Relaxed point defects in LiInP2Se6 (P-31c)

Each is one defect in a periodic cell, named by the atoms that it adds and removes. Nearby atoms may have rearranged, and its site needn't be the most stable one. Unless it was free, the lattice is the bulk crystal's, which may come from another functional.

One interstitial Se atom (In6Li6P12Se37, charge -4), relaxed in r2SCAN+rVV10:
61
Lattice="9.6317 5.5609 0 0 11.1217 0 0 0 13.4423" pbc="T T T"
Se 0.3 11.048 0.442
Se 6.93 5.662 1.625
Se 1.287 8.769 1.748
Se 7.478 13.133 1.746
Se 4.159 3.463 1.78
Se 0.85 5.898 1.84
Se 4.585 7.536 1.767
Se 7.56 9.284 1.782
Se 4.06 11.207 1.757
Se 1.41 2.388 1.915
P 6.262 3.761 2.313
P 3.293 9.229 2.32
P 0.041 3.931 2.412
In 9.573 5.67 3.043
In 3.207 5.602 3.255
In 6.395 11.179 3.364
Li 6.416 7.483 3.662
Li 3.188 1.902 3.8
Li 9.547 13.018 3.751
P 6.354 3.752 4.521
P 3.202 9.296 4.528
P 9.608 9.382 4.618
Se 8.467 15.032 5.045
Se 5.229 5.528 5.143
Se 2.228 7.438 5.147
Se 8.664 7.437 5.072
Se 1.986 11.041 5.066
Se 2.062 3.91 5.245
Se 5.273 9.375 5.221
Se 5.425 13.007 5.233
Se 8.47 11.108 5.322
Se 7.327 5.585 7.992
Se 1.2 1.803 8.131
Se 4.203 7.422 8.131
Se 4.356 11.191 8.124
Se 4.359 3.677 8.189
Se 1.107 5.583 8.222
Se 7.421 9.161 8.206
Se 7.56 12.864 8.278
Se 0.898 9.271 8.369
P 3.257 12.978 8.749
P 6.311 7.324 8.781
P 0.024 7.38 8.896
Li 0.139 3.65 9.702
Li 3.213 9.268 9.679
Li 6.518 14.854 9.804
In 3.296 5.548 9.968
In 6.411 10.997 10.04
In 9.341 5.875 10.405
P 6.638 7.402 10.975
P 3.316 12.877 10.971
P 9.58 12.779 11.118
Se 5.215 9.104 11.521
Se 2.46 10.97 11.483
Se 2.167 3.526 11.589
Se 5.496 5.56 11.56
Se 8.697 10.79 11.597
Se 5.411 13.065 11.596
Se 2.049 7.317 11.731
Se 8.404 14.438 11.798
Se 8.754 7.276 12.983

One interstitial Se atom (In6Li6P12Se37, charge +3, atomic moments summing to 0.7 μB), relaxed in r2SCAN+rVV10:
61
Lattice="9.6317 5.5609 0 0 11.1217 0 0 0 13.4423" pbc="T T T"
Se 0.941 5.449 1.615
Se 4.086 7.402 1.568
Se 0.916 9.236 1.65
Se 7.375 9.223 1.569
Se 4.132 11.07 1.575
Se 7.346 12.981 1.606
Se 0.983 1.821 1.682
Se 4.17 3.662 1.672
Se 7.237 5.522 1.833
P 3.125 9.241 2.192
P 9.441 9.249 2.221
P 6.249 14.725 2.323
In 3.08 5.497 3.427
Li 6.209 7.442 3.44
In 6.285 11.078 3.383
Li 9.395 12.8 3.419
Li 3.217 12.879 3.462
In 9.421 5.489 3.624
P 3.051 9.228 4.439
P 9.495 9.207 4.47
P 6.273 3.631 4.552
Se 1.957 7.427 5.035
Se 1.964 3.593 5.083
Se 8.359 7.453 5.129
Se 5.139 9.205 5.088
Se 8.446 11.008 5.116
Se 2.06 11.056 5.1
Se 5.254 5.471 5.158
Se 5.244 12.922 5.169
Se 8.382 14.674 5.164
Se 1.25 2.009 8.267
Se 4.386 3.757 8.269
Se 7.576 5.625 8.336
Se 1.188 5.669 8.319
Se 4.494 7.477 8.347
Se 1.278 9.23 8.303
Se 4.377 11.21 8.277
Se 7.674 9.254 8.403
Se 7.676 13.086 8.358
P 3.357 13.048 8.885
P 0.146 7.475 8.966
P 6.581 7.452 8.998
In 0.216 11.191 9.811
Li 6.417 3.802 9.975
Li 0.238 3.881 10.017
Li 3.425 9.24 9.994
In 6.551 11.185 10.008
In 3.349 5.604 10.052
P 3.387 13.075 11.114
P 0.185 7.433 11.214
P 6.507 7.444 11.244
Se 2.398 11.157 11.605
Se 2.289 3.698 11.829
Se 8.716 7.445 11.786
Se 8.69 11.23 11.821
Se 5.465 13.018 11.766
Se 8.651 14.867 11.753
Se 5.504 5.613 11.86
Se 2.252 7.458 11.862
Se 5.547 9.283 11.87
Se 0.002 0.005 13.44

One interstitial Se atom (In6Li6P12Se37, charge +1, atomic moments summing to 0.6 μB), loosely relaxed in r2SCAN+rVV10:
61
Lattice="9.6317 5.5609 0 0 11.1217 0 0 0 13.4423" pbc="T T T"
Se 1.083 2.116 1.669
Se 4.425 3.873 1.711
Se 7.535 5.668 1.746
Se 4.272 7.546 1.661
Se 1.127 9.381 1.702
Se 7.541 9.41 1.704
Se 4.258 11.212 1.684
Se 7.544 13.144 1.748
Se 0.945 5.82 2.081
P 3.235 9.365 2.29
P 6.51 3.837 2.39
P 9.584 9.394 2.433
In 0.06 0.103 3.444
Li 3.244 1.988 3.405
Li 6.442 7.52 3.429
In 6.416 11.253 3.433
In 3.316 5.668 3.525
Li 9.565 13.214 3.693
P 3.249 9.365 4.523
P 0.01 3.799 4.644
P 6.485 3.825 4.61
Se 5.346 9.342 5.128
Se 2.211 11.184 5.148
Se 2.125 3.757 5.212
Se 5.413 5.627 5.237
Se 8.601 7.511 5.174
Se 2.196 7.566 5.189
Se 5.393 13.125 5.166
Se 8.544 11.146 5.27
Se 8.559 14.974 5.289
Se 1.116 1.667 8.238
Se 7.401 9.095 8.24
Se 4.318 11.014 8.191
Se 4.297 3.501 8.315
Se 1.022 5.488 8.26
Se 7.433 5.466 8.308
Se 4.286 7.326 8.257
Se 7.521 12.91 8.31
Se 1.051 9.116 8.363
P 3.219 12.779 8.841
P 6.377 7.276 8.913
P 9.614 12.853 8.931
Li 9.432 9.114 9.814
In 3.221 5.462 9.908
Li 3.265 9.159 9.953
In 6.402 11 9.989
Li 6.407 14.697 10.078
In 9.577 16.534 10.059
P 6.361 7.287 11.144
P 3.247 12.685 11.064
P 9.573 12.828 11.167
Se 1.92 3.358 11.347
Se 8.466 7.294 11.747
Se 2.178 10.913 11.732
Se 8.514 10.981 11.695
Se 5.305 5.455 11.757
Se 2.058 7.201 11.807
Se 5.326 9.106 11.768
Se 5.265 12.85 11.806
Se 8.549 14.631 11.847
Se 1.854 4.626 13.391

One interstitial Se atom (In6Li6P12Se37, charge -1, atomic moments summing to 0.6 μB), loosely relaxed in r2SCAN+rVV10:
61
Lattice="9.6317 5.5609 0 0 11.1217 0 0 0 13.4423" pbc="T T T"
Se 1.039 1.533 1.354
Se 4.361 3.575 1.643
Se 7.505 5.409 1.656
Se 4.372 7.34 1.714
Se 7.604 9.199 1.745
Se 7.562 12.911 1.715
Se 1.005 5.541 1.774
Se 4.339 10.94 1.792
Se 1.177 8.872 2.1
P 0.098 3.584 2.301
P 6.462 14.712 2.28
P 3.354 9.102 2.47
Li 3.209 12.809 3.309
In 3.219 5.425 3.361
Li 6.524 7.307 3.448
In 0.07 11.057 3.362
In 6.505 11.007 3.48
Li 0.01 7.207 3.784
P 0.054 3.626 4.506
P 6.447 14.745 4.512
P 3.343 9.147 4.677
Se 2.16 3.562 5.098
Se 5.368 5.433 5.093
Se 8.674 7.331 5.119
Se 5.376 12.939 5.129
Se 2.24 10.98 5.172
Se 8.525 14.797 5.183
Se 2.3 7.309 5.261
Se 5.426 9.174 5.306
Se 8.599 10.94 5.276
Se 7.301 5.783 8.21
Se 0.992 9.318 8.192
Se 7.519 13.027 8.221
Se 1.14 2.061 8.332
Se 4.234 3.855 8.324
Se 1.037 5.677 8.286
Se 4.251 7.593 8.316
Se 7.437 9.394 8.376
Se 4.272 11.369 8.401
P 9.606 13.06 8.845
P 6.332 7.613 8.963
P 3.212 2.06 9.062
Li 6.367 3.83 9.843
In 9.367 5.634 9.854
Li 3.168 9.392 9.935
Li 0.021 3.804 10.061
In 3.167 5.717 10.065
In 6.411 11.316 10.145
P 9.579 13.097 11.08
P 6.369 7.594 11.195
P 3.332 2.104 11.324
Se 1.933 11.271 11.258
Se 8.378 14.83 11.631
Se 2.043 7.601 11.722
Se 8.651 11.222 11.743
Se 5.529 13.331 11.738
Se 5.36 5.75 11.777
Se 8.468 7.542 11.758
Se 5.288 9.399 11.82
Se 2.188 3.902 11.858
Se 1.55 10.42 13.403

One interstitial Se atom (In6Li6P12Se37, charge -3, atomic moments summing to 0.7 μB), loosely relaxed in r2SCAN+rVV10:
61
Lattice="9.6317 5.5609 0 0 11.1217 0 0 0 13.4423" pbc="T T T"
Se 1.086 1.521 1.191
Se 4.289 3.499 1.648
Se 7.422 5.369 1.612
Se 4.47 7.319 1.742
Se 7.542 12.902 1.729
Se 0.953 5.607 1.82
Se 7.632 9.178 1.776
Se 4.338 10.904 1.799
Se 1.248 8.811 2.051
P 0.139 3.576 2.311
P 6.41 14.698 2.268
P 3.369 9.055 2.474
In 3.206 5.418 3.311
In 0.092 11.092 3.333
Li 3.144 12.768 3.267
Li 6.58 7.26 3.48
In 6.508 10.987 3.498
Li 0.029 7.28 3.784
P 0.034 3.654 4.525
P 6.414 14.697 4.502
P 3.386 9.125 4.689
Se 2.153 3.573 5.083
Se 5.332 5.385 5.078
Se 5.274 12.905 5.087
Se 2.33 7.284 5.249
Se 8.665 7.421 5.243
Se 8.455 14.763 5.207
Se 5.492 9.076 5.271
Se 2.353 10.941 5.262
Se 8.615 11.016 5.265
Se 7.199 5.836 8.147
Se 0.98 9.245 8.051
Se 7.506 12.984 8.225
Se 1.22 2.056 8.349
Se 1.05 5.629 8.284
Se 4.209 7.626 8.345
Se 4.255 3.812 8.383
Se 7.4 9.451 8.415
Se 4.328 11.384 8.513
P 9.605 13.016 8.794
P 6.291 7.681 8.985
P 3.244 2.042 9.252
In 9.291 5.541 9.663
Li 6.385 3.842 9.813
Li 3.089 9.48 9.93
Li 0.066 3.754 10.075
In 3.196 5.67 10.099
In 6.405 11.385 10.287
P 9.601 13.1 11.03
Se 1.685 11.365 11.132
P 6.367 7.656 11.219
Se 8.374 14.825 11.545
P 3.433 2.034 11.556
Se 8.449 7.59 11.743
Se 2.06 7.655 11.667
Se 8.727 11.21 11.741
Se 5.396 5.788 11.778
Se 5.664 13.506 11.768
Se 2.245 3.914 11.888
Se 5.222 9.428 11.856
Se 1.521 10.494 13.274

Li in place of one P atom (In6Li7P11Se36, charge +2), loosely relaxed in r2SCAN+rVV10:
60
Lattice="9.6317 5.5609 0 0 11.1217 0 0 0 13.4423" pbc="T T T"
Se 1.15 5.514 1.638
Se 4.342 7.4 1.589
Se 7.604 9.157 1.567
Se 1.181 9.255 1.606
Se 4.318 11.036 1.612
Se 7.551 12.936 1.645
Se 4.398 3.652 1.658
Se 7.551 5.47 1.735
Se 0.216 3.444 2.225
P 3.292 9.202 2.231
P 6.498 14.727 2.303
In 6.476 11.031 3.347
In 3.341 5.532 3.378
Li 0.074 7.296 3.386
Li 6.44 7.302 3.412
Li 3.456 12.833 3.464
In 9.624 16.31 3.544
P 3.288 9.184 4.465
P 6.457 14.717 4.541
P 0.109 3.565 4.615
Se 2.214 3.586 5.126
Se 8.626 7.315 5.077
Se 2.213 7.379 5.093
Se 5.376 9.184 5.104
Se 8.673 10.931 5.094
Se 2.217 11.02 5.057
Se 5.438 12.879 5.144
Se 5.429 5.415 5.176
Se 8.547 14.606 5.238
Se 1.06 1.923 8.313
Se 1.008 5.624 8.33
Se 7.408 5.63 8.335
Se 4.295 7.53 8.335
Se 1.092 9.217 8.328
Se 7.463 9.259 8.323
Se 4.135 11.183 8.308
Se 7.499 13.059 8.332
Se 4.26 3.69 8.364
P 3.149 1.899 8.97
P 6.392 7.457 8.971
P 9.6 13 8.961
In 6.306 11.155 9.933
In 3.204 5.643 9.993
Li 9.584 9.299 9.972
In 9.629 16.669 9.959
Li 6.386 3.736 10.171
Li 3.165 9.299 10.209
P 3.161 1.864 11.209
P 6.374 7.47 11.21
P 9.617 13.047 11.197
Se 5.315 5.654 11.816
Se 8.501 7.333 11.787
Se 2.072 7.369 11.843
Se 8.404 11.306 11.772
Se 5.265 12.936 11.798
Se 8.602 14.866 11.826
Se 2.225 3.739 11.854
Se 5.402 9.308 11.856
Se 2.049 11.221 11.853
Li 9.476 9.408 12.918

Li in place of one P atom (In6Li7P11Se36, charge +4), loosely relaxed in r2SCAN+rVV10:
60
Lattice="9.6317 5.5609 0 0 11.1217 0 0 0 13.4423" pbc="T T T"
Li 8.527 9.434 0.114
Se 2.315 6.082 1.358
Se 6.237 10.262 1.393
Se 4.905 8.219 1.519
Se 7.248 5.551 1.638
Se 0.353 11.253 1.647
Se 1.257 8.207 1.66
Se 2.953 11.423 1.665
Se 4.346 3.421 1.769
Se 7.692 12.99 1.806
P 3.117 9.314 2.281
P 6.444 14.736 2.298
Li 6.328 7.231 3.629
In 3.189 5.381 3.684
Li 3.345 12.878 3.74
Li 0.002 7.436 3.805
In 6.482 11.129 3.82
In 0.061 11.115 4.178
P 6.416 14.792 4.534
P 3.234 9.187 4.565
P 9.562 9.165 4.666
Se 2.033 3.502 5.227
Se 5.353 5.459 5.242
Se 5.317 9.13 5.236
Se 2.184 7.406 5.286
Se 8.687 11.037 5.333
Se 5.36 13.009 5.3
Se 2.36 11.009 5.439
Se 8.462 14.697 5.367
Se 8.437 7.467 5.517
Se 7.611 5.761 8.139
Se 4.386 7.441 8.227
Se 1.084 9.272 8.211
Se 1.207 1.923 8.26
Se 4.347 3.751 8.321
Se 1.135 5.646 8.27
Se 7.535 9.351 8.291
Se 4.373 11.242 8.279
Se 7.582 13.025 8.296
P 6.468 7.52 8.84
P 3.3 1.918 8.916
P 0.059 7.453 8.881
Li 0.094 3.765 9.939
Li 3.273 9.326 9.852
In 3.276 5.611 10.043
In 0.129 11.133 9.971
In 6.449 11.21 10.04
Li 6.466 14.802 10.091
P 0.107 7.517 11.113
P 6.459 7.456 11.071
P 3.259 1.892 11.152
Se 5.456 5.619 11.712
Se 2.21 7.535 11.657
Se 8.559 7.469 11.714
Se 5.392 9.265 11.661
Se 2.245 11.139 11.668
Se 8.703 11.202 11.655
Se 8.644 14.863 11.744
Se 2.196 3.696 11.791
Se 5.345 12.999 11.812

Li in place of one P atom (In6Li7P11Se36, charge -2), loosely relaxed in r2SCAN+rVV10:
60
Lattice="9.6317 5.5609 0 0 11.1217 0 0 0 13.4423" pbc="T T T"
Li 9.628 9.298 0.534
Se 1.079 5.742 1.384
Se 4.341 3.628 1.513
Se 7.569 13.019 1.558
Se 7.4 5.555 1.685
Se 4.412 7.592 1.73
Se 1.173 9.344 1.707
Se 4.227 11.212 1.814
Se 0.989 2.064 2.155
Se 7.693 9.072 2.158
P 6.414 14.775 2.184
P 3.256 9.329 2.38
In 2.978 5.501 3.074
Li 0.086 7.275 3.232
In 6.503 11.104 3.367
In 9.579 5.544 3.45
Li 3.161 1.887 3.574
Li 6.393 7.363 3.636
P 9.473 9.023 3.819
P 6.37 14.796 4.43
P 3.22 9.269 4.619
Se 8.693 10.968 4.844
Se 1.926 3.819 4.899
Se 5.209 5.429 5.017
Se 2.21 7.385 5.095
Se 5.363 12.968 5.077
Se 8.47 14.727 5.067
Se 8.628 7.415 5.166
Se 5.295 9.32 5.278
Se 2.088 11.028 5.264
Se 1.116 1.915 8.326
Se 1.038 5.593 8.298
Se 7.459 5.605 8.319
Se 4.341 7.451 8.314
Se 1.065 9.21 8.295
Se 7.512 9.23 8.341
Se 4.242 11.182 8.305
Se 7.534 13.016 8.314
Se 4.279 3.679 8.357
P 9.629 12.964 8.948
P 3.206 1.868 8.972
P 6.431 7.425 8.961
In 3.206 5.592 10.036
In 0.033 11.106 10.006
In 6.409 11.127 10.008
Li 0.016 3.721 10.08
Li 6.42 3.712 10.108
Li 3.209 9.287 10.055
P 3.217 1.858 11.206
P 0.026 7.431 11.186
P 6.422 7.436 11.202
Se 5.362 5.62 11.817
Se 2.128 7.434 11.77
Se 8.536 7.382 11.807
Se 5.407 9.259 11.841
Se 2.151 11.163 11.812
Se 8.57 11.168 11.771
Se 5.324 12.929 11.808
Se 8.621 14.808 11.82
Se 2.2 3.681 11.881

Li in place of one P atom (In6Li7P11Se36, charge -4), relaxed in r2SCAN+rVV10:
60
Lattice="9.6317 5.5609 0 0 11.1217 0 0 0 13.4423" pbc="T T T"
Se 7.35 9.153 1.405
Se 1.245 1.705 1.451
Se 1.089 5.795 1.481
Se 7.594 13.096 1.533
Se 4.33 3.657 1.55
Se 7.36 5.617 1.606
Li 0.044 3.708 1.652
Se 4.344 7.52 1.82
Se 1.126 9.192 1.849
Se 4.185 11.166 1.823
P 6.421 3.718 2.175
P 3.224 9.291 2.419
In 6.635 10.943 3.085
In 0.05 0.255 3.172
In 2.977 5.515 3.188
Li 3.068 1.904 3.378
Li 0.058 7.296 3.415
Li 6.503 7.504 3.411
P 0.011 3.709 4.098
P 6.412 14.816 4.412
P 3.232 9.284 4.655
Se 5.423 12.949 4.939
Se 5.297 5.484 4.983
Se 8.539 11.026 5.017
Se 8.509 14.897 4.99
Se 2.054 3.779 5.075
Se 8.657 7.46 5.072
Se 2.218 7.424 5.218
Se 5.332 9.315 5.225
Se 2.115 11.067 5.239
Se 1.112 1.904 8.347
Se 4.268 3.672 8.348
Se 1.011 5.579 8.339
Se 7.469 5.592 8.311
Se 4.331 7.385 8.286
Se 1.009 9.229 8.303
Se 4.29 11.19 8.299
Se 7.513 12.972 8.33
Se 7.5 9.214 8.371
P 6.413 7.393 8.956
P 3.213 12.973 8.968
P 9.606 12.966 8.961
Li 3.204 9.264 9.931
In 3.183 5.546 10.089
In 9.628 5.573 10.078
In 6.427 11.094 10.115
Li 6.418 14.819 10.079
Li 9.62 9.26 10.187
P 6.406 7.397 11.191
P 3.206 12.96 11.204
P 9.622 12.977 11.196
Se 2.206 11.087 11.746
Se 5.362 5.569 11.813
Se 2.102 7.458 11.759
Se 5.289 9.182 11.774
Se 5.304 12.95 11.845
Se 8.58 14.793 11.833
Se 2.163 3.644 11.899
Se 8.496 7.386 11.879
Se 8.583 11.157 11.9

Li in place of one P atom (In6Li7P11Se36, charge +1, atomic moments summing to 0.6 μB), loosely relaxed in r2SCAN+rVV10:
60
Lattice="9.6317 5.5609 0 0 11.1217 0 0 0 13.4423" pbc="T T T"
Se 4.364 7.471 1.618
Se 1.17 9.308 1.646
Se 7.594 12.912 1.613
Se 4.402 3.64 1.672
Se 1.31 5.513 1.661
Se 7.514 5.458 1.725
Se 7.441 8.927 1.678
Se 4.255 11.115 1.66
Se 0.247 3.232 2.098
P 3.278 9.253 2.267
P 6.509 14.692 2.274
Li 0.133 7.297 3.315
In 6.513 10.951 3.252
In 3.316 5.543 3.384
Li 6.433 7.298 3.496
Li 3.424 12.885 3.528
In 9.609 16.459 3.524
P 0.107 3.556 4.466
P 3.27 9.215 4.503
P 6.483 14.69 4.512
Se 8.684 10.937 4.979
Se 2.178 3.61 5.122
Se 5.43 5.391 5.146
Se 2.206 7.405 5.127
Se 8.623 7.352 5.134
Se 5.352 9.231 5.143
Se 2.2 11.042 5.097
Se 5.492 12.842 5.11
Se 8.575 14.637 5.181
Se 1.061 1.932 8.323
Se 1.001 5.622 8.325
Se 7.413 5.63 8.344
Se 4.304 7.506 8.328
Se 1.092 9.219 8.335
Se 7.479 9.256 8.323
Se 4.134 11.189 8.297
Se 7.505 13.06 8.329
Se 4.259 3.689 8.363
P 3.149 1.899 8.972
P 6.397 7.458 8.974
P 9.603 12.999 8.963
In 6.306 11.151 9.925
In 3.199 5.632 10.001
Li 9.593 9.309 10.004
In 0.004 11.117 9.971
Li 6.384 3.737 10.166
Li 3.168 9.29 10.186
P 3.161 1.867 11.209
P 6.371 7.477 11.214
P 9.624 13.041 11.2
Se 5.309 5.662 11.826
Se 8.5 7.349 11.793
Se 2.08 7.376 11.838
Se 5.389 9.318 11.839
Se 2.057 11.213 11.848
Se 8.412 11.29 11.757
Se 5.269 12.94 11.791
Se 8.603 14.859 11.826
Se 2.209 3.734 11.853
Li 9.419 9.428 13.065

Li in place of one P atom (In6Li7P11Se36, charge +3, atomic moments summing to 0.6 μB), loosely relaxed in r2SCAN+rVV10:
60
Lattice="9.6317 5.5609 0 0 11.1217 0 0 0 13.4423" pbc="T T T"
Se 2.523 6.092 1.397
Se 6.143 10.528 1.547
Se 7.223 5.566 1.637
Se 1.325 8.16 1.642
Se 4.952 8.335 1.591
Se 0.373 11.213 1.566
Se 2.903 11.44 1.652
Se 4.327 3.408 1.76
Se 7.683 13.031 1.776
P 3.118 9.337 2.301
P 6.416 14.758 2.276
Li 6.348 7.277 3.629
Li 3.335 12.938 3.728
In 3.2 5.437 3.784
Li 9.593 13.026 3.768
In 6.51 11.136 4.014
In 0.016 0.057 4.082
P 9.617 9.268 4.365
P 6.426 14.825 4.519
P 3.203 9.248 4.594
Se 2.03 3.545 5.208
Se 8.43 7.605 5.248
Se 5.41 5.506 5.26
Se 2.144 7.47 5.302
Se 5.278 9.135 5.302
Se 8.767 11.07 5.326
Se 5.332 13.079 5.324
Se 8.479 14.748 5.326
Se 2.302 11.071 5.417
Se 1.124 9.248 8.242
Se 1.193 1.881 8.273
Se 4.343 3.698 8.306
Se 1.159 5.612 8.259
Se 7.578 5.618 8.31
Se 4.415 7.406 8.3
Se 7.577 9.243 8.307
Se 4.359 11.189 8.267
Se 7.623 13.004 8.261
P 0.096 7.423 8.877
P 6.504 7.428 8.916
P 3.293 12.992 8.908
Li 3.281 9.301 9.911
Li 0.146 3.699 9.952
In 3.293 5.544 10.045
In 0.121 11.099 9.995
In 6.501 11.174 9.968
Li 6.492 14.839 10.059
P 6.485 7.396 11.142
P 0.13 7.48 11.11
P 3.288 12.964 11.14
Se 8.771 11.134 11.59
Se 2.234 7.474 11.665
Se 5.488 9.265 11.728
Se 2.252 11.102 11.673
Se 2.227 3.638 11.796
Se 5.435 5.587 11.781
Se 8.571 7.417 11.812
Se 5.385 12.943 11.771
Se 8.672 14.8 11.785
Li 7.743 9.494 13.289

Li in place of one P atom (In6Li7P11Se36, charge -1, atomic moments summing to 0.6 μB), loosely relaxed in r2SCAN+rVV10:
60
Lattice="9.6317 5.5609 0 0 11.1217 0 0 0 13.4423" pbc="T T T"
Li 0.162 3.636 0.279
Se 0.986 5.743 1.517
Se 4.311 3.696 1.564
Se 7.478 13.057 1.584
Se 7.43 5.577 1.651
Se 4.297 7.504 1.679
Se 1.143 9.333 1.665
Se 4.266 11.15 1.746
Se 7.849 9.298 2.024
Se 1.009 2.075 2.126
P 6.393 3.72 2.207
P 3.235 9.31 2.324
In 3.012 5.486 3.244
Li -0.001 7.36 3.316
In 6.496 11.14 3.421
In 9.593 16.658 3.426
Li 3.17 1.878 3.525
Li 6.368 7.357 3.506
P 9.506 9.018 3.819
P 6.368 3.704 4.45
P 3.205 9.257 4.561
Se 8.699 10.941 4.901
Se 1.923 3.763 4.959
Se 5.259 5.472 5.069
Se 2.151 7.416 5.101
Se 8.551 7.418 5.067
Se 5.327 13.007 5.083
Se 8.47 14.736 5.077
Se 5.3 9.264 5.179
Se 2.132 11.041 5.212
Se 1.119 1.89 8.33
Se 1.046 5.597 8.307
Se 7.463 5.614 8.337
Se 4.343 7.482 8.333
Se 1.101 9.204 8.334
Se 7.517 9.233 8.343
Se 4.229 11.158 8.33
Se 7.549 13 8.328
Se 4.291 3.664 8.364
P 3.208 1.856 8.979
P 0.011 7.404 8.966
P 6.437 7.434 8.977
In 3.225 5.605 10.007
In 0.034 11.089 10.015
In 6.404 11.122 10.016
Li 0.015 3.71 10.069
Li 3.22 9.273 10.142
Li 6.431 14.821 10.127
P 0.021 7.418 11.205
P 6.421 7.43 11.22
P 3.215 12.957 11.216
Se 2.213 3.682 11.833
Se 5.361 5.607 11.815
Se 2.118 7.373 11.824
Se 8.542 7.355 11.81
Se 2.133 11.164 11.848
Se 8.554 11.163 11.785
Se 5.317 12.937 11.822
Se 8.616 14.793 11.838
Se 5.429 9.256 11.872

Li in place of one P atom (In6Li7P11Se36, charge -3, atomic moments summing to 0.7 μB), loosely relaxed in r2SCAN+rVV10:
60
Lattice="9.6317 5.5609 0 0 11.1217 0 0 0 13.4423" pbc="T T T"
Se 7.335 9.257 1.445
Se 1.245 1.645 1.486
Se 4.316 3.666 1.57
Se 7.372 5.617 1.596
Se 1.071 5.874 1.614
Se 7.571 13.1 1.56
Li 0.05 3.644 1.7
Se 4.362 7.494 1.742
Se 1.141 9.189 1.742
Se 4.206 11.153 1.795
P 6.413 3.731 2.176
P 3.242 9.278 2.365
In 0.023 0.234 3.229
In 6.602 10.987 3.185
In 3.039 5.492 3.271
Li 3.074 1.853 3.416
Li 6.515 7.5 3.433
Li 0.005 7.332 3.498
P 0.014 3.724 4.162
P 6.415 3.709 4.41
P 3.231 9.269 4.604
Se 5.32 5.505 5.005
Se 5.416 12.974 4.969
Se 8.517 14.905 4.998
Se 2.071 3.746 5.111
Se 8.646 7.477 5.102
Se 8.544 11.036 5.091
Se 2.212 7.425 5.193
Se 5.323 9.306 5.203
Se 2.112 11.044 5.203
Se 1.113 1.886 8.328
Se 4.275 3.671 8.338
Se 1.01 5.59 8.323
Se 7.47 5.591 8.307
Se 4.33 7.391 8.28
Se 1.022 9.23 8.299
Se 4.275 11.186 8.291
Se 7.515 12.973 8.322
Se 7.493 9.212 8.352
P 6.413 7.393 8.945
P 9.608 12.974 8.948
P 3.211 1.854 8.953
Li 3.209 9.26 9.945
In 3.181 5.546 10.055
In 9.625 5.572 10.061
Li 9.621 9.256 10.128
In 6.419 11.093 10.082
Li 6.422 14.818 10.071
P 6.407 7.399 11.177
P 3.21 12.954 11.188
P 9.619 12.967 11.181
Se 2.195 11.092 11.737
Se 2.153 3.635 11.845
Se 5.352 5.574 11.79
Se 2.095 7.433 11.755
Se 8.497 7.397 11.845
Se 5.309 9.191 11.766
Se 8.582 11.144 11.849
Se 5.306 12.941 11.822
Se 8.594 14.79 11.817

Li in place of one Se atom (In6Li7P12Se35, charge +1), relaxed in r2SCAN+rVV10:
60
Lattice="9.6317 5.5609 0 0 11.1217 0 0 0 13.4423" pbc="T T T"
Se 4.374 3.797 1.594
Se 1.061 5.543 1.648
Se 4.221 7.516 1.607
Se 7.596 9.3 1.608
Se 4.273 11.148 1.622
Se 7.536 13.064 1.582
Se 7.537 5.618 1.781
Se 1.077 9.427 1.77
P 0.122 3.547 2.126
P 6.465 14.834 2.244
P 3.249 9.343 2.273
Li 6.412 7.516 3.35
In 6.527 11.098 3.333
In 3.169 5.586 3.359
Li 0.011 7.356 3.362
Li 3.363 12.988 3.385
In 9.568 16.54 3.738
P 0.049 3.698 4.328
P 6.395 3.707 4.488
P 3.248 9.303 4.512
Se 2.132 3.652 5.036
Se 5.369 12.981 5.048
Se 5.364 5.523 5.106
Se 2.147 7.506 5.106
Se 8.553 7.502 5.071
Se 5.338 9.277 5.132
Se 8.656 11.04 5.082
Se 2.231 11.146 5.144
Se 8.469 14.681 5.232
Se 1.115 1.976 8.339
Se 7.419 5.647 8.327
Se 1.092 9.241 8.348
Se 4.269 3.729 8.41
Se 1.06 5.637 8.395
Se 4.315 7.489 8.394
Se 7.488 9.276 8.397
Se 4.251 11.221 8.378
Se 7.535 13.031 8.378
P 3.203 1.911 9.006
P 0 7.449 8.999
P 6.415 7.466 9.005
In 9.63 5.613 9.928
Li 6.37 3.743 10.097
Li 0.022 3.796 10.127
In 3.212 5.617 10.142
Li 3.235 9.296 10.106
In 6.422 11.164 10.112
P 3.195 1.922 11.244
P 0.008 7.466 11.235
P 6.419 7.453 11.245
Se 8.567 7.44 11.782
Se 2.144 11.169 11.772
Se 8.528 14.861 11.762
Se 2.144 3.703 11.93
Se 5.393 5.627 11.876
Se 2.087 7.481 11.884
Se 5.4 9.267 11.891
Se 8.582 11.22 11.87
Se 5.29 12.983 11.868
Li 9.576 16.609 13.408
